Relaxed crystal structures

Ca3SnS4 (Pm-3m), relaxed in r2SCAN+rVV10:
{"group": "Pm-3m", "cell": {"a": 5.703}, "sites": [["Sn", "1a", 0, 0, 0], ["Ca", "3c", 0, 0.5, 0.5], ["S", "3d", 0.5, 0, 0], ["S", "1b", 0.5, 0.5, 0.5]]}

Ca3SnS4 (R3m), relaxed in r2SCAN+rVV10:
{"group": "R3m", "cell": {"a": 8.079, "c": 9.882}, "sites": [["Sn", "3a", 0, 0, 0.011], ["Ca", "9b", 0.4998, 0.5002, 0.0062], ["S", "9b", 0.5037, 0.4963, 0.503], ["S", "3a", 0, 0, 0.5068]]}

CaSn3S4 (Cmc21), relaxed in r2SCAN+rVV10:
{"group": "Cmc2_1", "cell": {"a": 8.161, "b": 8.262, "c": 11.315}, "sites": [["Ca", "4a", 0, 0.0643, 0], ["Sn", "4a", 0, 0.4394, 0.4959], ["Sn", "8b", 0.2384, 0.3083, 0.7405], ["S", "4a", 0, 0.0901, 0.7468], ["S", "4a", 0, 0.391, 0.2667], ["S", "8b", 0.2303, 0.3405, 0.968]]}

PbSn3S4 (Cmc21), relaxed in r2SCAN+rVV10:
{"group": "Cmc2_1", "cell": {"a": 8.032, "b": 8.771, "c": 11.332}, "sites": [["Pb", "4a", 0, 0.0654, 0], ["Sn", "4a", 0, 0.4401, 0.4894], ["Sn", "8b", 0.2455, 0.3114, 0.7336], ["S", "4a", 0, 0.1171, 0.7534], ["S", "4a", 0, 0.3829, 0.2619], ["S", "8b", 0.2394, 0.3593, 0.9591]]}

SrSnS2 (P31), relaxed in r2SCAN+rVV10:
{"group": "P3_1", "cell": {"a": 8.574, "c": 10.021}, "sites": [["Sn", "3a", 0.6657, 0.6606, 0.015], ["Sn", "3a", 0.1484, 0.1831, -0.0001], ["Sr", "3a", 0.1626, 0.6737, 0.0039], ["Sr", "3a", 0.6628, 0.1658, 0.0101], ["S", "3a", 0.663, 0.6659, 0.4982], ["S", "3a", 0.1849, 0.1442, 0.4955], ["S", "3a", 0.187, 0.7031, 0.4933], ["S", "3a", 0.6332, 0.1512, 0.4912]]}
